Relaxed surfaces of Mg2Os3Si (P63/mmc)

Miller indices refer to the conventional cell with roughly a = 5.2 Å, c = 7.8 Å. A slab's termination, or an adsorbate's site, needn't be the most stable one. Unless it was free, the lattice is the bulk crystal's, which may come from another functional.

A (0001) slab (16 Mg, 24 Os and 8 Si atoms), relaxed in RPBE:
48
Lattice="5.2902 0 0 0 9.1629 0 0 0 30.2488" pbc="T T F"
Si 0 9.124 7.313
Mg 2.645 7.686 7.849
Mg 0 3.069 7.884
Os 1.385 0.849 9.16
Os 3.905 0.849 9.16
Os 2.645 3.096 9.189
Os 1.326 5.339 9.168
Os 3.964 5.339 9.168
Os 0 7.502 9.152
Mg 2.645 7.663 10.639
Mg 0 3.054 10.664
Si 0 9.116 11.085
Si 2.645 4.598 11.207
Mg 2.645 1.546 11.681
Mg 0 6.098 11.68
Os 0 1.566 13.139
Os 1.374 8.39 13.132
Os 3.916 8.39 13.132
Os 1.276 3.785 13.166
Os 4.014 3.785 13.166
Os 2.645 6.172 13.159
Mg 2.645 1.535 14.563
Mg 0 6.114 14.563
Si 2.645 4.599 15.132
Si 0 9.145 15.117
Mg 0 3.047 15.686
Mg 2.645 7.63 15.686
Os 1.369 0.796 17.083
Os 3.922 0.796 17.083
Os 2.645 3.015 17.11
Os 1.271 5.355 17.117
Os 4.019 5.355 17.117
Os 0 7.572 17.09
Mg 0 3.035 18.568
Mg 2.645 7.647 18.569
Si 0 9.146 19.041
Si 2.645 4.628 19.163
Mg 2.645 1.527 19.585
Mg 0 6.081 19.61
Os 0 1.486 21.06
Os 1.26 3.732 21.089
Os 4.03 3.732 21.089
Os 2.645 6.242 21.097
Os 1.319 8.405 21.081
Os 3.971 8.405 21.081
Mg 2.645 1.512 22.365
Mg 0 6.058 22.4
Si 2.645 4.62 22.936

A (0001) slab with N added as an adsorbate (32 Mg, 1 N, 48 Os and 16 Si atoms), relaxed in RPBE with the first 50 atoms held:
97
Lattice="5.2902 9.1629 0 -5.2902 9.1629 0 0 0 30.2488" pbc="T T F"
Si 0 9.124 6.063
Si 0 18.287 6.063
Mg 0 3.069 6.634
Mg -2.645 7.686 6.599
Mg 2.645 7.686 6.599
Mg 0 12.232 6.634
Os -1.326 5.339 7.918
Os 1.326 5.339 7.918
Os 0 7.502 7.902
Os -3.905 10.012 7.91
Os -1.385 10.012 7.91
Os 1.385 10.012 7.91
Os 3.905 10.012 7.91
Os -2.645 12.258 7.939
Os 2.645 12.258 7.939
Os -1.326 14.502 7.918
Os 1.326 14.502 7.918
Os 0 16.665 7.902
Mg 0 3.054 9.414
Mg -2.645 7.663 9.389
Mg 2.645 7.663 9.389
Mg 0 12.217 9.414
Si 0 9.116 9.835
Si 0 18.279 9.835
Si -2.645 4.598 9.957
Si 2.645 4.598 9.957
Mg 0 6.098 10.43
Mg -2.645 10.709 10.431
Mg 2.645 10.709 10.431
Mg 0 15.26 10.43
Os 0 1.566 11.889
Os -1.276 3.785 11.916
Os 1.276 3.785 11.916
Os -2.645 6.172 11.909
Os 2.645 6.172 11.909
Os -3.916 8.39 11.882
Os -1.374 8.39 11.882
Os 1.374 8.39 11.882
Os 3.916 8.39 11.882
Os 0 10.729 11.889
Os -1.276 12.948 11.916
Os 1.276 12.948 11.916
Mg 0 6.114 13.313
Mg -2.645 10.697 13.313
Mg 2.645 10.697 13.313
Mg 0 15.277 13.313
Si -2.645 4.599 13.882
Si 2.645 4.599 13.882
Si 0 9.145 13.867
Si 0 18.308 13.867
Mg 0 3.046 14.435
Mg -2.647 7.635 14.436
Mg 2.647 7.635 14.436
Mg 0 12.213 14.433
Os 0 7.572 15.834
Os -3.933 9.959 15.842
Os -1.37 9.956 15.828
Os 1.37 9.956 15.828
Os 3.933 9.959 15.842
Os 0 16.743 15.847
Os -1.271 5.354 15.866
Os 1.271 5.354 15.866
Os -2.653 12.167 15.856
Os 2.653 12.167 15.856
Os -1.271 14.53 15.861
Os 1.271 14.53 15.861
Mg 0 3.042 17.321
Mg -2.638 7.647 17.319
Mg 2.638 7.647 17.319
Mg 0 12.193 17.301
Si 0 9.144 17.784
Si 0 18.301 17.85
Si -2.664 4.617 17.882
Si 2.664 4.617 17.882
Mg -2.682 10.673 18.339
Mg 2.682 10.673 18.339
Mg 0 6.091 18.356
Mg 0 15.289 18.361
Os 0 1.56 19.847
Os -1.263 3.778 19.84
Os 1.263 3.778 19.84
Os -2.622 6.215 19.849
Os 2.622 6.215 19.849
Os -3.916 8.384 19.849
Os -1.306 8.395 19.828
Os 1.306 8.395 19.828
Os 3.916 8.384 19.849
Os 0 10.653 19.785
Os -1.257 12.901 19.815
Os 1.257 12.901 19.815
Mg -2.578 10.71 21.114
Mg 2.578 10.71 21.114
N 0 18.299 21.095
Mg 0 6.093 21.157
Mg 0 15.172 21.152
Si -2.6 13.755 21.701
Si 2.6 13.755 21.701

A (0001) slab with N added as an adsorbate (32 Mg, 1 N, 48 Os and 16 Si atoms), relaxed in RPBE with the first 50 atoms held:
97
Lattice="5.2902 9.1629 0 -5.2902 9.1629 0 0 0 30.2488" pbc="T T F"
Si 0 9.124 6.063
Si 0 18.287 6.063
Mg 0 3.069 6.634
Mg -2.645 7.686 6.599
Mg 2.645 7.686 6.599
Mg 0 12.232 6.634
Os -1.326 5.339 7.918
Os 1.326 5.339 7.918
Os 0 7.502 7.902
Os -3.905 10.012 7.91
Os -1.385 10.012 7.91
Os 1.385 10.012 7.91
Os 3.905 10.012 7.91
Os -2.645 12.258 7.939
Os 2.645 12.258 7.939
Os -1.326 14.502 7.918
Os 1.326 14.502 7.918
Os 0 16.665 7.902
Mg 0 3.054 9.414
Mg -2.645 7.663 9.389
Mg 2.645 7.663 9.389
Mg 0 12.217 9.414
Si 0 9.116 9.835
Si 0 18.279 9.835
Si -2.645 4.598 9.957
Si 2.645 4.598 9.957
Mg 0 6.098 10.43
Mg -2.645 10.709 10.431
Mg 2.645 10.709 10.431
Mg 0 15.26 10.43
Os 0 1.566 11.889
Os -1.276 3.785 11.916
Os 1.276 3.785 11.916
Os -2.645 6.172 11.909
Os 2.645 6.172 11.909
Os -3.916 8.39 11.882
Os -1.374 8.39 11.882
Os 1.374 8.39 11.882
Os 3.916 8.39 11.882
Os 0 10.729 11.889
Os -1.276 12.948 11.916
Os 1.276 12.948 11.916
Mg 0 6.114 13.313
Mg -2.645 10.697 13.313
Mg 2.645 10.697 13.313
Mg 0 15.277 13.313
Si -2.645 4.599 13.882
Si 2.645 4.599 13.882
Si 0 9.145 13.867
Si 0 18.308 13.867
Mg 0 3.044 14.432
Mg 2.645 7.625 14.436
Mg 0 12.207 14.432
Mg -2.645 7.62 14.462
Os -0.004 7.578 15.841
Os -3.914 9.952 15.829
Os -1.376 9.952 15.829
Os 1.372 9.952 15.824
Os 3.918 9.952 15.824
Os 2.645 12.169 15.846
Os 0.004 16.741 15.841
Os -1.267 5.358 15.882
Os 1.267 5.354 15.865
Os -2.645 12.183 15.855
Os -1.267 14.517 15.865
Os 1.267 14.521 15.882
Mg 0.007 3.03 17.301
Mg 2.645 7.643 17.315
Mg -0.007 12.193 17.301
Mg -2.645 7.645 17.413
Si -0.003 9.149 17.784
Si 0.003 18.312 17.784
Si -2.645 4.589 17.884
Si 2.645 4.633 17.9
Mg -2.645 10.669 18.336
Mg 2.645 10.696 18.327
Mg -0.035 6.11 18.377
Mg 0.035 15.273 18.377
Os -0.006 1.515 19.785
Os 1.261 3.747 19.821
Os -1.252 3.761 19.82
Os 2.645 6.24 19.844
Os 1.331 8.404 19.823
Os 3.96 8.404 19.823
Os 0.006 10.678 19.785
Os -1.261 12.91 19.821
Os 1.252 12.924 19.82
Os -4.05 8.439 19.902
Os -1.24 8.439 19.902
Os -2.645 6.126 20.025
N -2.645 7.815 21.124
Mg 2.645 10.668 21.109
Mg -2.645 10.753 21.119
Mg 0.088 6.022 21.161
Mg -0.088 15.185 21.161
Si 2.645 4.599 21.685
Si 2.645 13.537 21.751

A (0001) slab with N added as an adsorbate (32 Mg, 1 N, 48 Os and 16 Si atoms), relaxed in RPBE with the first 50 atoms held:
97
Lattice="5.2902 9.1629 0 -5.2902 9.1629 0 0 0 30.2488" pbc="T T F"
Si 0 9.124 6.063
Si 0 18.287 6.063
Mg 0 3.069 6.634
Mg -2.645 7.686 6.599
Mg 2.645 7.686 6.599
Mg 0 12.232 6.634
Os -1.326 5.339 7.918
Os 1.326 5.339 7.918
Os 0 7.502 7.902
Os -3.905 10.012 7.91
Os -1.385 10.012 7.91
Os 1.385 10.012 7.91
Os 3.905 10.012 7.91
Os -2.645 12.258 7.939
Os 2.645 12.258 7.939
Os -1.326 14.502 7.918
Os 1.326 14.502 7.918
Os 0 16.665 7.902
Mg 0 3.054 9.414
Mg -2.645 7.663 9.389
Mg 2.645 7.663 9.389
Mg 0 12.217 9.414
Si 0 9.116 9.835
Si 0 18.279 9.835
Si -2.645 4.598 9.957
Si 2.645 4.598 9.957
Mg 0 6.098 10.43
Mg -2.645 10.709 10.431
Mg 2.645 10.709 10.431
Mg 0 15.26 10.43
Os 0 1.566 11.889
Os -1.276 3.785 11.916
Os 1.276 3.785 11.916
Os -2.645 6.172 11.909
Os 2.645 6.172 11.909
Os -3.916 8.39 11.882
Os -1.374 8.39 11.882
Os 1.374 8.39 11.882
Os 3.916 8.39 11.882
Os 0 10.729 11.889
Os -1.276 12.948 11.916
Os 1.276 12.948 11.916
Mg 0 6.114 13.313
Mg -2.645 10.697 13.313
Mg 2.645 10.697 13.313
Mg 0 15.277 13.313
Si -2.645 4.599 13.882
Si 2.645 4.599 13.882
Si 0 9.145 13.867
Si 0 18.308 13.867
Mg 0 3.065 14.435
Mg -2.65 7.651 14.433
Mg 2.65 7.651 14.433
Mg 0 12.219 14.439
Os 0 7.584 15.833
Os -1.361 9.978 15.832
Os 1.361 9.978 15.832
Os 0 16.702 15.803
Os -1.269 5.368 15.864
Os 1.269 5.368 15.864
Os -3.945 9.995 15.852
Os 3.945 9.995 15.852
Os -2.644 12.182 15.877
Os 2.644 12.182 15.877
Os -1.283 14.515 15.863
Os 1.283 14.515 15.863
Mg 0 3.077 17.332
Mg -2.64 7.666 17.303
Mg 2.64 7.666 17.303
Mg 0 12.202 17.33
Si 0 18.182 17.742
Si 0 9.145 17.79
Si -2.625 4.658 17.917
Si 2.625 4.658 17.917
Mg 0 15.239 18.341
Mg 0 6.114 18.356
Mg -2.681 10.703 18.368
Mg 2.681 10.703 18.368
Os -1.224 3.708 19.829
Os 1.224 3.708 19.829
Os -2.641 6.256 19.836
Os 2.641 6.256 19.836
Os -1.365 8.435 19.803
Os 1.365 8.435 19.803
Os -4.018 8.487 19.765
Os 4.018 8.487 19.765
Os 0 10.645 19.817
Os -1.268 12.913 19.838
Os 1.268 12.913 19.838
Os 0 1.489 20.77
Mg 0 6.092 21.144
Mg 0 15.269 21.112
Mg -2.532 10.701 21.202
Mg 2.532 10.701 21.202
Si -2.597 4.669 21.652
Si 2.597 4.669 21.652
N 0 1.471 22.454

A (0001) slab with O added as an adsorbate (32 Mg, 1 O, 48 Os and 16 Si atoms), relaxed in RPBE with the first 50 atoms held:
97
Lattice="5.2902 9.1629 0 -5.2902 9.1629 0 0 0 30.2488" pbc="T T F"
Si 0 9.124 6.063
Si 0 18.287 6.063
Mg 0 3.069 6.634
Mg -2.645 7.686 6.599
Mg 2.645 7.686 6.599
Mg 0 12.232 6.634
Os -1.326 5.339 7.918
Os 1.326 5.339 7.918
Os 0 7.502 7.902
Os -3.905 10.012 7.91
Os -1.385 10.012 7.91
Os 1.385 10.012 7.91
Os 3.905 10.012 7.91
Os -2.645 12.258 7.939
Os 2.645 12.258 7.939
Os -1.326 14.502 7.918
Os 1.326 14.502 7.918
Os 0 16.665 7.902
Mg 0 3.054 9.414
Mg -2.645 7.663 9.389
Mg 2.645 7.663 9.389
Mg 0 12.217 9.414
Si 0 9.116 9.835
Si 0 18.279 9.835
Si -2.645 4.598 9.957
Si 2.645 4.598 9.957
Mg 0 6.098 10.43
Mg -2.645 10.709 10.431
Mg 2.645 10.709 10.431
Mg 0 15.26 10.43
Os 0 1.566 11.889
Os -1.276 3.785 11.916
Os 1.276 3.785 11.916
Os -2.645 6.172 11.909
Os 2.645 6.172 11.909
Os -3.916 8.39 11.882
Os -1.374 8.39 11.882
Os 1.374 8.39 11.882
Os 3.916 8.39 11.882
Os 0 10.729 11.889
Os -1.276 12.948 11.916
Os 1.276 12.948 11.916
Mg 0 6.114 13.313
Mg -2.645 10.697 13.313
Mg 2.645 10.697 13.313
Mg 0 15.277 13.313
Si -2.645 4.599 13.882
Si 2.645 4.599 13.882
Si 0 9.145 13.867
Si 0 18.308 13.867
Mg -0.002 3.049 14.426
Mg -2.643 7.632 14.439
Mg 2.643 7.636 14.425
Mg -0.007 12.217 14.444
Os 1.266 5.36 15.848
Os -0.007 7.57 15.845
Os -3.92 9.959 15.83
Os -1.369 9.959 15.837
Os 1.363 9.97 15.832
Os 3.923 9.963 15.828
Os 0.006 16.735 15.836
Os -1.279 5.358 15.873
Os -2.652 12.178 15.871
Os 2.639 12.179 15.858
Os -1.271 14.525 15.872
Os 1.277 14.523 15.877
Mg -0.019 3.029 17.284
Mg -2.637 7.636 17.331
Mg 2.64 7.676 17.278
Mg -0.011 12.206 17.346
Si -0.003 9.152 17.791
Si 0.006 18.307 17.784
Si 2.656 4.623 17.882
Si 2.62 13.775 17.929
Mg -2.628 10.674 18.338
Mg 2.631 10.705 18.334
Mg -0.001 6.076 18.429
Mg 0.015 15.243 18.359
Os 1.266 3.706 19.735
Os 2.665 6.284 19.735
Os 0.004 1.477 19.794
Os -1.252 3.727 19.802
Os -3.95 8.396 19.831
Os -1.303 8.39 19.846
Os 1.31 8.415 19.809
Os 3.984 8.421 19.812
Os -0.01 10.662 19.827
Os -2.624 6.221 19.874
Os 1.218 12.896 19.876
Os -1.303 12.913 20.022
Mg -2.657 10.635 21.118
Mg 2.645 10.682 21.115
Mg 0.025 15.267 21.136
Mg 0.004 6.023 21.423
Si 2.377 4.792 21.559
Si -2.627 4.556 21.681
O 1.424 5.302 22.758

A (0001) slab with O added as an adsorbate (32 Mg, 1 O, 48 Os and 16 Si atoms), relaxed in RPBE with the first 50 atoms held:
97
Lattice="5.2902 9.1629 0 -5.2902 9.1629 0 0 0 30.2488" pbc="T T F"
Si 0 9.124 6.063
Si 0 18.287 6.063
Mg 0 3.069 6.634
Mg -2.645 7.686 6.599
Mg 2.645 7.686 6.599
Mg 0 12.232 6.634
Os -1.326 5.339 7.918
Os 1.326 5.339 7.918
Os 0 7.502 7.902
Os -3.905 10.012 7.91
Os -1.385 10.012 7.91
Os 1.385 10.012 7.91
Os 3.905 10.012 7.91
Os -2.645 12.258 7.939
Os 2.645 12.258 7.939
Os -1.326 14.502 7.918
Os 1.326 14.502 7.918
Os 0 16.665 7.902
Mg 0 3.054 9.414
Mg -2.645 7.663 9.389
Mg 2.645 7.663 9.389
Mg 0 12.217 9.414
Si 0 9.116 9.835
Si 0 18.279 9.835
Si -2.645 4.598 9.957
Si 2.645 4.598 9.957
Mg 0 6.098 10.43
Mg -2.645 10.709 10.431
Mg 2.645 10.709 10.431
Mg 0 15.26 10.43
Os 0 1.566 11.889
Os -1.276 3.785 11.916
Os 1.276 3.785 11.916
Os -2.645 6.172 11.909
Os 2.645 6.172 11.909
Os -3.916 8.39 11.882
Os -1.374 8.39 11.882
Os 1.374 8.39 11.882
Os 3.916 8.39 11.882
Os 0 10.729 11.889
Os -1.276 12.948 11.916
Os 1.276 12.948 11.916
Mg 0 6.114 13.313
Mg -2.645 10.697 13.313
Mg 2.645 10.697 13.313
Mg 0 15.277 13.313
Si -2.645 4.599 13.882
Si 2.645 4.599 13.882
Si 0 9.145 13.867
Si 0 18.308 13.867
Mg 0.001 3.047 14.434
Mg -2.645 7.631 14.434
Mg 2.645 7.629 14.436
Mg -0.002 12.21 14.434
Os -0.005 7.57 15.838
Os -3.92 9.958 15.833
Os -1.37 9.958 15.833
Os 1.369 9.959 15.833
Os 3.92 9.959 15.833
Os 0.004 16.733 15.838
Os -1.275 5.356 15.866
Os 1.27 5.354 15.873
Os -2.646 12.179 15.864
Os 2.645 12.178 15.856
Os -1.27 14.518 15.873
Os 1.274 14.519 15.866
Mg -0.009 3.029 17.31
Mg -2.646 7.641 17.318
Mg 2.645 7.654 17.316
Mg 0.007 12.191 17.31
Si -0.003 9.143 17.787
Si 0.002 18.306 17.787
Si -2.646 4.62 17.914
Si 2.645 4.646 17.908
Mg -2.645 10.679 18.338
Mg 2.644 10.69 18.337
Mg -0.005 6.081 18.361
Mg 0.005 15.244 18.361
Os -0.003 1.477 19.81
Os -1.254 3.727 19.831
Os 1.26 3.725 19.824
Os -2.646 6.231 19.849
Os -3.968 8.401 19.827
Os -1.324 8.401 19.827
Os 1.312 8.403 19.83
Os 3.977 8.403 19.83
Os 0.001 10.64 19.811
Os -1.261 12.887 19.826
Os 1.252 12.89 19.832
Os 2.645 6.254 19.878
Mg -2.646 10.668 21.135
Mg 2.645 10.673 21.126
Mg -0.016 6.063 21.159
Mg 0.016 15.227 21.158
Si 2.644 4.593 21.628
Si -2.645 4.597 21.674
O -2.653 13.672 23.195
